Relaxed surfaces of YCrB4 (Pbam)

Miller indices refer to the conventional cell with roughly a = 5.9 Å, b = 11.4 Å, c = 3.4 Å. A slab's termination, or an adsorbate's site, needn't be the most stable one. Unless it was free, the lattice is the bulk crystal's, which may come from another functional.

A (211) slab (80 B, 20 Cr and 20 Y atoms), relaxed in PBEsol:
120
Lattice="9.0009 0 0 2.5672 11.6164 0 0 0 25.1782" pbc="T T F"
B 7.924 5.749 7.831
Y 6.881 1.176 7.924
B 4.148 1.505 7.934
B 3.802 5.716 7.899
Y 10.443 6.918 7.928
B 7.678 7.389 7.855
B 6.954 11.488 7.891
B 2.702 11.579 7.85
Cr 5.917 6.196 7.962
Cr 2.331 0.377 8.079
B 8.695 3.075 8.17
B 3.14 8.751 8.174
Y 2.423 3.386 8.349
Y 5.967 9.192 8.393
B 0.499 1.564 8.458
B 4.02 7.31 8.49
B 3.593 10.332 8.522
Cr 6.882 4.141 8.65
B 4.734 4.514 8.631
B 9.01 4.678 8.619
Cr 10.474 9.949 8.596
B 8.228 10.485 8.643
B 8.572 8.692 8.687
B 5.032 2.802 8.763
B 1.745 1.222 9.874
B 1.177 5.212 9.938
B 5.576 5.379 9.92
B 5.245 7.094 9.853
B 4.608 11.006 9.891
B 9.22 11.176 9.948
Cr 3.392 5.751 10.023
B 9.753 8.374 10.048
Cr 11.458 11.585 9.99
B 6.226 2.624 10.139
Y 4.358 0.734 10.29
Y 7.904 6.517 10.256
B 10.497 6.825 10.636
B 6.989 1.09 10.69
Y 8.85 2.946 10.67
Cr 4.341 3.737 10.733
Y 3.409 8.766 10.676
Cr 7.9 9.54 10.749
B 10.098 9.936 10.75
B 6.544 4.268 10.832
B 2.145 4.106 10.854
B 5.679 10.056 10.937
B 2.481 2.417 10.975
B 6.004 8.306 10.958
B 8.169 0.75 12.018
B 2.681 6.651 12.005
B 11.052 10.607 12.04
B 3.017 4.952 12.067
B 7.612 4.764 12.193
Cr 9.826 5.313 12.231
B 6.635 10.734 12.211
Cr 8.847 11.118 12.186
B 3.665 2.238 12.319
B 7.182 7.964 12.267
Y 1.774 0.302 12.397
Y 5.322 6.111 12.379
Y 6.278 2.514 12.799
Y 9.825 8.324 12.781
B 4.417 0.662 12.911
Cr 1.773 3.313 12.948
B 7.935 6.387 12.859
B 3.988 3.861 12.985
Cr 5.319 9.124 12.992
B 7.532 9.508 12.967
B 8.583 3.674 13.111
B 3.115 9.635 13.138
B 8.919 1.974 13.173
B 3.431 7.875 13.16
B 5.595 0.319 14.22
B 9.119 6.209 14.204
B 8.488 10.186 14.242
B 5.055 4.357 14.346
B 9.454 4.52 14.324
Cr 7.258 4.889 14.446
B 4.069 10.306 14.428
Cr 6.266 10.702 14.43
B 1.103 1.8 14.543
Y 2.749 5.68 14.508
B 4.611 7.536 14.488
Y 10.758 11.476 14.502
Y 3.695 2.109 14.922
Y 7.242 7.892 14.888
B 5.374 6.002 15.04
B 1.847 0.252 15.13
Cr 8.208 2.874 15.155
B 1.422 3.414 15.241
Cr 2.709 8.657 15.188
B 4.947 9.066 15.23
B 6.354 1.531 15.325
B 6.023 3.247 15.259
B 9.855 7.403 15.304
B 9.559 9.236 15.288
B 6.567 5.824 16.415
B 6.865 4.112 16.548
Cr 4.718 4.485 16.529
B 5.939 9.757 16.535
B 5.594 11.55 16.491
B 2.589 3.948 16.559
Cr 3.692 10.293 16.582
B 7.58 1.315 16.688
B 2.099 7.062 16.72
B 10.574 9.91 16.657
Y 9.176 5.239 16.829
Y 8.2 11.05 16.786
B 2.905 5.551 17.008
B 11.027 11.491 17.005
Cr 9.268 8.248 17.099
Y 1.157 1.708 17.25
Cr 5.683 2.429 17.216
B 7.451 7.121 17.244
B 3.921 1.237 17.324
B 3.676 2.877 17.347
B 7.798 2.909 17.28
Y 4.718 7.45 17.254
B 2.464 8.663 17.328
B 7.213 8.754 17.288

A (041) slab (80 B, 20 Cr and 20 Y atoms), relaxed in PBEsol:
120
Lattice="5.8994 0 0 0 17.7435 0 0 0 25.1865" pbc="T T F"
B 0.081 3.62 7.892
B 4.329 3.617 7.871
Y 5.163 6.195 7.915
B 3.596 8.227 7.872
B 2.868 12.491 7.892
B 4.52 12.488 7.871
Y 3.686 15.067 7.915
B 5.253 17.098 7.872
Cr 5.165 1.626 7.969
Cr 3.684 10.497 7.969
B 0.776 8.225 8.191
B 2.173 17.097 8.191
Y 2.209 2.196 8.391
Y 0.74 11.068 8.391
B 5.093 8.817 8.494
B 3.756 17.689 8.494
B 0.693 0.055 8.588
Cr 2.21 6.756 8.63
B 2.257 8.927 8.588
Cr 0.74 15.628 8.63
B 3.097 4.626 8.655
B 1.288 4.661 8.716
B 1.662 13.533 8.716
B 5.752 13.497 8.655
B 4.225 1.102 9.842
B 4.624 9.974 9.842
B 0.158 1.131 9.914
B 2.792 10.003 9.914
B 3.624 5.689 9.962
Cr 3.669 7.926 10.017
B 5.225 14.561 9.962
Cr 5.18 16.798 10.017
B 0.805 5.774 10.085
B 2.145 14.646 10.085
Y 5.18 3.625 10.269
Y 3.669 12.497 10.269
B 5.09 6.263 10.668
Y 0.743 8.45 10.686
B 3.759 15.135 10.668
Y 2.207 17.322 10.686
Cr 2.227 4.134 10.769
B 2.28 6.365 10.79
Cr 0.722 13.006 10.769
B 0.67 15.236 10.79
B 3.089 2.024 10.909
B 5.76 10.896 10.909
B 1.297 2.064 10.979
B 1.652 10.936 10.979
B 4.611 7.37 12.004
B 4.238 16.242 12.004
B 2.802 7.423 12.068
B 0.148 16.295 12.068
B 3.613 3.071 12.193
Cr 3.67 5.312 12.188
B 5.236 11.943 12.193
Cr 5.179 14.184 12.188
B 0.819 3.176 12.302
B 2.131 12.048 12.302
Y 5.163 1.009 12.377
Y 3.686 9.881 12.377
Y 0.737 5.828 12.81
Y 2.213 14.7 12.81
B 5.08 3.661 12.885
B 3.769 12.533 12.885
Cr 2.23 1.525 12.999
B 2.287 3.767 12.993
Cr 0.72 10.397 12.999
B 0.663 12.638 12.993
B 5.752 8.286 13.118
B 3.098 17.157 13.118
B 1.662 8.339 13.183
B 1.288 17.211 13.183
B 4.602 4.773 14.207
B 4.247 13.645 14.207
B 2.81 4.813 14.278
B 0.14 13.685 14.278
B 3.619 0.473 14.397
Cr 3.672 2.703 14.418
B 5.23 9.344 14.397
Cr 5.177 11.575 14.418
B 0.81 0.574 14.518
Y 3.692 7.259 14.501
B 2.14 9.446 14.518
Y 5.157 16.131 14.501
Y 0.719 3.212 14.917
Y 2.23 12.084 14.917
B 5.094 1.063 15.102
B 3.755 9.935 15.102
B 2.275 1.148 15.225
Cr 0.719 7.783 15.169
B 0.674 10.02 15.225
Cr 2.23 16.655 15.169
B 1.675 5.735 15.345
B 5.741 5.706 15.273
B 1.275 14.607 15.345
B 3.108 14.577 15.273
B 2.802 2.211 16.532
B 4.612 2.176 16.471
B 4.237 11.048 16.471
B 0.147 11.083 16.532
Cr 3.689 0.081 16.556
B 5.206 6.782 16.598
Cr 5.16 8.953 16.556
B 3.643 15.654 16.598
B 2.143 6.891 16.693
B 0.806 15.763 16.693
Y 3.69 4.641 16.796
Y 5.159 13.512 16.796
B 3.726 7.483 16.995
B 5.123 16.355 16.995
Cr 0.734 5.211 17.218
Cr 2.215 14.083 17.218
Y 0.736 0.642 17.272
B 1.57 3.221 17.315
B 5.818 3.218 17.293
B 0.646 7.482 17.315
Y 2.214 9.514 17.272
B 1.38 12.092 17.315
B 3.031 12.089 17.293
B 2.304 16.354 17.315

A (131) slab (80 B, 20 Cr and 20 Y atoms, net moment 1.5 μB), relaxed in PBEsol with the first 42 atoms held:
120
Lattice="6.8085 0 0 -1.7178 14.4237 0 0 0 26.6853" pbc="T T F"
B 0.587 10.449 11.356
B -1.427 12.398 11.4
B 4.106 13.564 11.373
B 3.142 8.36 11.601
Cr 1.488 6.806 11.672
B 0.589 4.779 11.926
B -0.568 6.028 12.052
Cr 5.341 4 12.306
B 3.687 2.446 12.377
B 6.243 0.357 12.621
B 1.005 11.667 12.605
B -0.27 12.832 12.578
Y 1.919 14.198 12.751
B 4.137 9.13 12.921
Cr -1.067 10.768 12.879
B 5.249 1.828 13.037
Y 1.081 2.466 12.974
B 1.864 5.043 13.061
B 3.268 3.959 13.245
Y 4.052 6.536 13.331
B -0.116 7.174 13.269
Cr 4.482 12.658 13.426
B -0.722 14.296 13.384
Y 1.496 9.228 13.554
B 5.698 8.645 13.684
B 3.685 10.594 13.727
B 2.409 11.759 13.701
B 1.446 6.556 13.928
Cr -0.209 5.002 14
B 5.7 2.974 14.254
B 4.544 4.224 14.379
Cr 3.644 2.196 14.634
B 1.99 0.642 14.705
B -0.692 9.862 14.933
B 4.841 11.028 14.906
B 2.828 12.977 14.949
Y 0.222 12.394 15.079
B 2.44 7.325 15.249
Cr 4.044 8.964 15.207
Y 6.193 0.662 15.302
B 3.552 0.024 15.365
B 0.167 3.239 15.389
Cr 1.807 7.461 7.74
B 0.287 6.017 7.847
B 4.65 1.873 8.045
Y 0.204 3.384 8.033
B 5.931 0.798 8.153
B 2.75 3.873 8.201
Y 4.511 6.057 8.27
Cr 2.323 14.34 8.321
B 1.849 5.37 8.363
B 0.862 12.765 8.385
B -0.215 7.575 8.544
B 5.143 8.564 8.568
Y 0.664 10.174 8.649
B 4.312 3.407 8.732
B 3.242 10.651 8.785
Y 4.919 12.82 8.817
Cr 2.737 1.839 8.859
B 0.665 0.965 8.986
B 2.353 12.173 8.996
B 0.264 14.233 8.979
B 4.81 10.113 9.249
Cr 3.172 8.595 9.356
B 2.288 6.557 9.602
B 1.096 7.839 9.72
B 5.382 4.234 10.02
Cr 0.215 5.787 9.981
B 3.138 0.199 10.253
B 1.087 2.171 10.287
B 2.726 13.444 10.271
Y 5.325 1.605 10.49
Cr 0.634 12.562 10.536
B -0.963 10.934 10.576
B 0.13 3.639 10.686
Y 2.787 4.273 10.699
B 3.564 6.842 10.726
B 4.97 5.755 10.89
B 1.572 8.98 10.938
Y 5.752 8.345 11.041
Cr 1.089 0.041 11.061
B 2.683 1.674 11.06
Y 3.2 11.03 11.26
B 1.564 2.166 15.576
Y 2.342 4.731 15.609
B 4.999 5.377 15.6
B 4.383 12.493 15.732
Y -0.195 7.403 15.81
Cr 2.786 10.847 15.75
B 4.038 6.839 16.004
B 1.997 8.794 16.042
B 0.698 9.967 16.016
Cr 4.943 3.264 16.294
B -0.251 4.777 16.265
B 4.035 1.178 16.605
B 2.847 2.464 16.739
Cr 2.002 0.454 16.893
B -1.405 13.287 17.078
B 4.464 8.034 17.301
B 3.157 9.175 17.308
B 1.083 11.21 17.261
Cr 2.376 7.153 17.447
Y 5.306 10.592 17.493
B 0.785 5.588 17.57
B 5.319 1.373 17.73
B 0.17 12.696 17.658
Y 2.776 13.208 17.685
B 6.741 0.391 17.893
B 2.542 10.614 17.907
Y 0.588 2.926 18.005
B 3.186 3.653 17.97
Cr 1.09 9.073 17.978
B 2.34 5.142 18.129
B -0.807 8.196 18.147
Y 4.874 5.652 18.218
B 4.589 2.787 18.271
B 0.461 7.114 18.259
Cr 3.091 1.301 18.642
B 0.678 13.879 18.755
B 1.243 0.732 18.896

A (110) slab (32 B, 8 Cr and 8 Y atoms), relaxed in PBEsol:
48
Lattice="3.399 0 0 0 12.8367 0 0 0 25.5054" pbc="T T F"
Y 0 7.273 7.652
B 1.7 5.302 7.817
B 1.7 3.684 8.132
B 1.7 9.088 8.53
Y 0 1.508 8.948
Cr 0 4.569 8.995
B 1.7 10.665 9.183
B 1.7 12.372 9.163
B 1.7 6.122 9.337
B 1.7 7.835 9.679
B 1.7 3.269 9.771
Cr 0 9.369 9.826
Cr 0 11.648 10.259
B 1.7 4.845 10.509
B 1.7 0.306 10.685
B 1.7 10.333 10.942
B 1.7 2.055 10.993
Cr 0 3.577 11.176
Y 0 6.622 11.32
B 1.7 8.636 11.283
B 1.7 11.803 11.86
B 1.7 4.71 12.21
Y 0 0.86 12.627
B 1.7 2.95 12.563
B 1.7 7.894 12.943
Y 0 9.984 12.878
B 1.7 6.135 13.296
B 1.7 11.878 13.646
B 1.7 2.209 14.222
Y 0 4.222 14.186
Cr 0 7.267 14.33
B 1.7 8.789 14.513
B 1.7 0.511 14.564
B 1.7 10.539 14.821
B 1.7 6 14.996
Cr 0 12.033 15.247
Cr 0 1.475 15.68
B 1.7 7.576 15.735
B 1.7 3.009 15.827
B 1.7 4.723 16.169
B 1.7 0.18 16.323
B 1.7 11.308 16.343
Cr 0 6.275 16.511
Y 0 9.336 16.558
B 1.7 1.757 16.976
B 1.7 7.16 17.374
B 1.7 5.542 17.689
Y 0 3.571 17.854

A (141) slab (80 B, 20 Cr and 20 Y atoms, net moment 0.1 μB), relaxed in PBEsol with the first 45 atoms held:
120
Lattice="6.8085 0 0 -0.0209 16.3939 0 0 0 25.1262" pbc="T T F"
Cr 2.785 0.628 10.699
B 1.967 14.936 10.704
B 1.834 4.241 10.824
B 0.692 16.094 10.843
B 4.39 2.256 10.89
Y 4.475 4.881 10.852
B 6.662 6.321 11.332
B 5.258 7.42 11.304
B 0.722 11.485 11.746
Y 0.637 8.859 11.784
B 3.278 9.499 11.812
B 4.399 14.041 11.793
Cr 2.326 13.112 11.937
B 3.123 15.198 11.932
B 2.285 5.203 12.191
Cr 3.185 7.246 12.227
Y 5.334 0.132 12.297
B 1.131 0.727 12.252
B 5.384 2.83 12.307
B 4.839 8.794 12.378
B 2.284 10.897 12.433
Y 4.89 11.492 12.387
Cr 0.229 4.378 12.457
B 1.129 6.421 12.493
Cr 1.067 14.906 12.747
B 0.27 12.82 12.752
B 2.693 0.14 12.938
B 0.137 2.125 12.872
Y 2.778 2.765 12.9
B 5.803 13.977 12.891
B 4.965 4.204 13.38
B 3.561 5.303 13.352
Y 5.748 6.743 13.832
B 5.834 9.368 13.794
B 2.702 11.924 13.841
B 1.581 7.383 13.861
Cr 0.629 10.996 13.985
B 1.427 13.082 13.98
B 0.589 3.086 14.239
Cr 1.488 5.129 14.276
Y 3.616 14.409 14.345
B 6.222 15.005 14.3
B 3.687 0.714 14.355
B 3.142 6.678 14.426
Y 3.193 9.376 14.435
Y 4.082 13.137 7.685
B 4.234 15.718 7.774
Cr 5.733 0.894 7.936
B 0.819 1.787 7.897
B 6.354 2.874 7.933
B 6.625 13.588 7.902
B 5.592 9.435 8.13
Y 1.921 4.377 8.164
Cr 6.512 11.467 8.248
Y 1.496 15.707 8.212
B 4.471 4.842 8.342
B 5.728 15.061 8.299
B 2.092 7.086 8.362
Cr 3.643 8.587 8.428
B 4.465 10.616 8.373
B 1.283 12.999 8.41
B 3.67 0.698 8.582
Cr 4.438 2.734 8.725
B 3.599 6.322 8.708
Y 6.235 7.018 8.722
B 2.36 1.838 8.754
B 6.028 4.3 8.823
B 0.109 9.501 9.236
B 1.539 8.447 9.262
Y 2.321 10.978 9.727
B 2.421 13.599 9.673
B 6.114 16.135 9.741
B 4.931 11.607 9.754
B 4.83 0.911 9.887
Cr 4.023 15.225 9.884
B 4.009 7.305 10.121
B 2.789 2.847 10.205
B 0.277 4.936 10.236
Cr 4.861 9.361 10.198
Y 0.215 2.268 10.319
B 6.532 10.892 10.339
Cr 1.92 6.466 10.424
B 2.813 8.527 10.447
B 3.973 13.01 10.374
Y 6.557 13.616 10.405
Cr 5.361 2.242 14.503
B 0.623 8.774 14.488
B 6.209 4.304 14.579
Y 1.074 0.625 14.836
B 5.391 10.711 14.803
Cr 6.182 12.79 14.807
B 5.278 0.02 14.929
B 4.087 11.881 14.954
B 0.959 14.396 15.015
B 3.293 2.116 15.428
B 1.878 3.157 15.403
Y 3.988 4.598 15.94
B 4.186 7.315 15.866
B 1.05 9.779 15.948
B 6.601 5.29 15.984
Cr 5.778 8.884 15.969
B 6.55 10.919 16.106
Cr 6.615 2.976 16.332
B 1.278 4.486 16.285
B 5.735 1.002 16.391
B 5.739 6.77 16.352
B 4.478 12.965 16.391
B 2.05 15.023 16.437
Cr 3.687 0.193 16.498
B 4.585 2.191 16.533
Y 1.475 7.247 16.516
Y 1.897 12.29 16.484
B 3.867 8.734 16.781
B 2.591 9.824 16.829
Cr 4.492 10.719 16.77
B 3.622 14.442 16.806
B 5.965 12.292 16.911
Y 6.156 14.901 17.031
B 1.625 0.049 17.211
B 0.451 1.139 17.18

A (201) slab (80 B, 20 Cr and 20 Y atoms), relaxed in PBEsol:
120
Lattice="9.0009 0 0 0 11.4008 0 0 0 26.2185" pbc="T T F"
B 5.066 7.817 7.895
B 0.566 9.284 7.895
Y 7.881 7.388 8.045
Y 3.38 9.714 8.045
B 1.242 6.206 8.236
B 5.338 6.201 8.172
Cr 3.333 6.678 8.211
Cr 7.834 10.423 8.211
B 0.838 10.9 8.172
B 5.742 10.895 8.236
B 1.464 7.896 8.489
B 5.964 9.205 8.489
B 1.672 2.054 9.012
B 6.172 3.647 9.012
B 1.951 0.391 9.131
Y 4.37 1.727 9.125
Y 8.871 3.973 9.125
B 6.452 5.309 9.131
B 6.674 0.559 9.173
B 2.173 5.142 9.172
Cr 8.826 0.923 9.288
Cr 4.325 4.777 9.288
B 6.989 2.222 9.62
B 2.488 3.478 9.62
B 2.681 7.919 9.883
B 7.181 9.182 9.883
B 7.617 6.077 10.336
B 3.011 6.238 10.281
Cr 0.829 6.633 10.308
Cr 5.33 10.468 10.308
B 7.512 10.863 10.281
B 3.117 11.024 10.336
Y 5.34 7.412 10.41
Y 0.839 9.689 10.41
B 7.938 7.79 10.731
B 3.437 9.311 10.731
B 8.163 2.127 11.022
B 3.662 3.573 11.022
B 8.482 0.377 11.393
B 4.085 0.539 11.437
Cr 6.282 0.923 11.385
Cr 1.782 4.778 11.385
B 8.585 5.162 11.437
B 3.982 5.324 11.393
Y 1.789 1.71 11.488
Y 6.289 3.991 11.488
B 4.418 2.179 11.866
B 8.918 3.521 11.866
B 0.113 7.878 12.102
B 4.613 9.224 12.102
B 0.454 6.223 12.47
B 4.955 10.878 12.47
B 5.043 6.074 12.642
Cr 7.259 6.61 12.57
Y 2.758 7.424 12.562
Y 7.258 9.677 12.562
Cr 2.759 10.491 12.57
B 0.543 11.027 12.642
B 5.365 7.798 12.994
B 0.864 9.304 12.994
B 5.601 2.097 13.224
B 1.101 3.603 13.224
B 5.922 0.374 13.576
Cr 3.706 0.91 13.649
Cr 8.207 4.791 13.649
B 1.422 5.326 13.576
B 1.51 0.522 13.748
Y 8.208 1.724 13.656
Y 3.708 3.976 13.656
B 6.011 5.178 13.748
B 1.852 2.177 14.116
B 6.352 3.523 14.116
B 6.548 7.879 14.353
B 2.048 9.222 14.353
Y 0.176 7.41 14.731
Y 4.677 9.691 14.731
B 2.484 6.077 14.825
B 6.881 6.239 14.781
Cr 4.684 6.623 14.834
Cr 0.183 10.478 14.833
B 2.381 10.862 14.781
B 6.984 11.024 14.825
B 2.803 7.828 15.197
B 7.303 9.273 15.196
B 3.028 2.089 15.487
B 7.528 3.611 15.487
Y 5.626 1.711 15.809
Y 1.126 3.989 15.809
B 3.348 0.376 15.883
B 7.954 0.538 15.938
Cr 1.136 0.933 15.91
Cr 5.636 4.767 15.91
B 3.454 5.162 15.937
B 7.849 5.324 15.883
B 8.285 2.219 16.335
B 3.785 3.481 16.335
B 3.977 7.923 16.598
B 8.477 9.179 16.598
Cr 2.14 6.624 16.931
Cr 6.641 10.478 16.931
B 4.292 6.259 17.046
B 8.793 10.842 17.046
B 0.014 6.092 17.088
Y 6.596 7.428 17.094
Y 2.095 9.674 17.094
B 4.514 11.009 17.088
B 0.293 7.754 17.206
B 4.793 9.347 17.206
B 0.501 2.196 17.73
B 5.002 3.504 17.73
B 0.723 0.506 17.982
B 5.628 0.501 18.046
Cr 7.633 0.977 18.008
Cr 3.132 4.723 18.008
B 1.127 5.199 18.046
B 5.223 5.195 17.982
Y 3.085 1.687 18.174
Y 7.585 4.013 18.173
B 5.899 2.117 18.323
B 1.399 3.583 18.323

A (131) slab (80 B, 20 Cr and 20 Y atoms), relaxed in PBEsol:
120
Lattice="6.8085 0 0 -1.7178 14.4237 0 0 0 26.8141" pbc="T T F"
B -0.61 12.957 7.866
Cr 5.221 11.14 8.001
B 3.7 9.65 8.105
B 1.236 5.5 8.301
Y 3.601 7.005 8.289
B 2.516 4.425 8.406
B -0.657 7.495 8.448
Y 1.098 9.684 8.538
B 5.996 1.989 8.625
Cr 0.628 3.538 8.572
B 5.259 8.999 8.589
B 3.199 11.194 8.782
B 1.789 12.219 8.841
Y 4.052 13.803 8.841
B -0.143 14.266 8.862
Y 3.223 2.018 9.043
B 0.903 7.033 8.985
Cr 6.13 5.46 9.114
B 5.374 3.433 9.227
B 4.061 4.587 9.232
B 0.65 1.381 9.254
B 1.431 13.737 9.5
Cr -0.234 12.157 9.669
B -1.121 10.164 9.853
B 4.494 11.449 9.98
Cr 3.61 9.4 10.235
B 1.968 7.844 10.279
B 1.028 2.633 10.525
B -0.275 3.817 10.507
B 4.481 5.785 10.54
Y 1.908 5.218 10.744
B 4.156 0.122 10.818
Cr 5.752 1.757 10.783
B 3.522 7.248 10.938
Y -0.628 7.879 10.954
B 0.153 10.436 10.992
B 1.559 9.359 11.147
B 4.973 12.586 11.199
Cr 4.483 3.656 11.305
B 6.079 5.287 11.317
Y 2.345 11.958 11.312
Y 1.516 0.198 11.451
B 3.698 1.593 11.614
B 2.422 2.754 11.61
B 3.99 14.061 11.595
Cr 4.878 10.414 11.918
B -0.271 11.959 11.878
B 3.981 8.384 12.176
B 2.828 9.633 12.299
Cr 1.928 7.612 12.568
B 0.263 6.054 12.653
B 4.843 2.02 12.82
B 6.118 0.853 12.856
B 2.833 3.962 12.862
Y 0.225 3.376 13.005
Cr 2.327 14.384 13.138
Y 4.473 6.072 13.22
B 0.719 12.735 13.198
B 1.83 5.439 13.299
B 5.253 8.649 13.312
B -0.142 7.57 13.502
B 3.281 10.78 13.515
B 4.393 3.483 13.616
Y 0.638 10.147 13.594
Cr 2.785 1.835 13.676
Y 4.886 12.843 13.809
B 0.711 0.942 13.958
B 2.279 12.257 13.952
B 0.269 14.198 13.994
Cr 3.184 8.607 14.247
B 4.848 10.165 14.161
B 2.284 6.586 14.515
B 1.131 7.835 14.638
B 5.383 4.26 14.936
Cr 0.234 5.805 14.896
B 3.131 0.202 15.2
B 1.122 2.158 15.219
B 2.689 13.465 15.204
Y 5.313 1.597 15.363
Y 2.766 4.261 15.502
B -0.967 10.932 15.497
Cr 0.629 12.563 15.509
B 0.139 3.633 15.616
B 3.553 6.86 15.667
B 4.959 5.783 15.822
Y 5.739 8.34 15.86
B 1.589 8.97 15.876
Cr 1.078 0.039 16.031
B 2.673 1.673 15.996
Y 3.204 11.001 16.07
B 0.63 10.434 16.274
B -1.421 12.402 16.307
B 4.084 13.586 16.289
B 3.144 8.375 16.535
Cr 1.502 6.82 16.579
B 0.618 4.77 16.835
B -0.576 6.055 16.961
Cr 5.345 4.062 17.145
B 3.68 2.482 17.314
B 6.179 0.414 17.56
B 1.051 11.632 17.582
B -0.262 12.786 17.587
Cr -1.019 10.759 17.7
B 4.209 9.186 17.829
Y 1.888 14.201 17.771
B 5.255 1.953 17.952
Y 1.059 2.415 17.973
B 3.322 4 17.973
B 1.913 5.025 18.033
B -0.148 7.22 18.226
Cr 4.483 12.681 18.242
B -0.885 14.23 18.189
Y 4.014 6.535 18.275
B 5.769 8.724 18.366
B 2.596 11.794 18.408
Y 1.51 9.215 18.525
B 3.876 10.719 18.514
B 1.41 6.568 18.708
Cr -0.11 5.078 18.813
B 5.722 3.261 18.948

A (010) slab (16 B, 4 Cr and 4 Y atoms), relaxed in PBEsol:
24
Lattice="3.399 0 0 0 5.8994 0 0 0 25.3677" pbc="T T F"
B 1.7 1.294 7.843
B 1.7 2.928 7.791
Y 0 5.195 8.093
Cr 0 2.222 8.827
B 1.7 3.664 9.301
B 1.7 0.801 9.506
B 1.7 5.107 10.207
B 1.7 2.3 10.384
Cr 0 3.689 10.736
Y 0 0.752 11.55
B 1.7 4.623 11.933
B 1.7 2.821 12.021
B 1.7 5.77 13.347
B 1.7 1.673 13.435
Y 0 3.702 13.818
Cr 0 0.739 14.632
B 1.7 5.25 14.984
B 1.7 2.157 15.161
B 1.7 3.751 15.862
B 1.7 0.714 16.067
Cr 0 5.172 16.54
Y 0 2.245 17.275
B 1.7 4.244 17.525
B 1.7 5.878 17.577

A (141) slab (80 B, 20 Cr and 20 Y atoms), relaxed in PBEsol:
120
Lattice="6.8085 0 0 -0.0209 16.3939 0 0 0 25.5684" pbc="T T F"
B 2.468 14.467 7.665
Y 5.814 15.23 8.141
B 5.971 1.441 8.218
B 1.559 15.744 8.299
Cr 0.634 3.013 8.392
B 2.526 3.922 8.357
B 1.244 4.989 8.398
B 0.409 11.476 8.528
Y 3.621 6.484 8.601
Y 3.237 1.497 8.658
Cr 1.233 13.352 8.7
B 0.657 0.778 8.758
B 6.16 6.945 8.822
B 3.744 9.149 8.767
Cr 5.276 10.636 8.835
B 6.08 12.691 8.786
B 3.154 15.288 8.842
B 5.389 2.82 9.033
Y 1.113 9.084 9.13
B 4.07 3.963 9.207
Cr 6.143 4.849 9.2
B 5.279 8.418 9.152
B 0.912 6.408 9.296
B 3.216 10.523 9.686
B 1.777 11.569 9.664
Y 3.964 13.09 10.103
B 4.149 15.753 10.139
B 1.039 1.859 10.199
B 6.572 13.711 10.204
Cr 5.762 0.952 10.324
B 6.542 3.029 10.345
B 5.713 9.422 10.544
Cr 6.572 11.51 10.598
B 4.49 4.97 10.662
B 1.981 7.046 10.679
Y 1.918 4.386 10.791
B 1.386 13 10.793
B 5.667 15.12 10.815
Y 1.468 15.706 10.815
Cr 3.637 8.583 10.853
B 4.513 10.647 10.856
B 3.701 0.691 11.144
Cr 4.494 2.762 11.126
B 2.427 1.831 11.298
B 3.532 6.361 11.262
B 6.084 4.369 11.361
Y 6.19 6.994 11.365
B 1.571 8.443 11.724
B 0.166 9.548 11.698
Y 2.34 10.97 12.202
B 4.974 11.621 12.206
B 2.404 13.594 12.18
B 6.097 16.156 12.233
B 4.852 0.93 12.375
Cr 4.008 15.225 12.36
B 3.979 7.315 12.649
Cr 4.889 9.353 12.646
Y 0.239 2.248 12.746
B 2.839 2.845 12.72
B 0.263 4.942 12.794
B 6.545 10.915 12.774
B 3.97 13.011 12.848
Y 6.569 13.609 12.822
Cr 1.919 6.504 12.923
B 2.829 8.542 12.919
Cr 2.801 0.632 13.209
B 1.957 14.926 13.193
B 0.691 16.094 13.335
B 4.404 2.262 13.388
B 1.834 4.236 13.362
Y 4.469 4.887 13.366
B 5.237 7.414 13.844
B 6.642 6.309 13.87
Y 0.618 8.862 14.204
B 0.724 11.488 14.207
B 3.277 9.496 14.306
B 4.382 14.026 14.27
Cr 2.315 13.095 14.443
B 3.107 15.166 14.424
B 2.295 5.209 14.712
Cr 3.172 7.273 14.716
Y 5.34 0.151 14.754
B 1.141 0.737 14.754
B 5.422 2.856 14.776
Y 4.89 11.471 14.777
B 4.828 8.81 14.89
B 2.318 10.887 14.906
Cr 0.236 4.346 14.97
B 1.095 6.434 15.024
B 0.267 12.827 15.223
Cr 1.047 14.905 15.245
B 2.66 0.103 15.43
B 0.236 2.146 15.365
B 5.77 13.998 15.369
Y 2.845 2.767 15.465
B 5.031 4.288 15.904
B 3.592 5.334 15.882
B 5.897 9.448 16.273
Y 5.695 6.772 16.439
B 1.529 7.439 16.416
Cr 0.666 11.008 16.369
B 2.739 11.894 16.361
B 1.42 13.037 16.536
B 3.656 0.569 16.727
Cr 1.532 5.221 16.733
B 0.649 8.912 16.746
B 0.728 3.166 16.782
B 3.064 6.708 16.801
B 6.152 15.079 16.811
Cr 5.575 2.504 16.868
Y 3.572 14.36 16.911
B 6.399 4.381 17.04
Y 3.188 9.373 16.967
B 5.565 10.867 17.17
B 4.283 11.935 17.212
Cr 6.175 12.843 17.176
B 5.249 0.112 17.27
Y 0.994 0.627 17.427
B 0.838 14.415 17.351
B 4.342 1.389 17.904
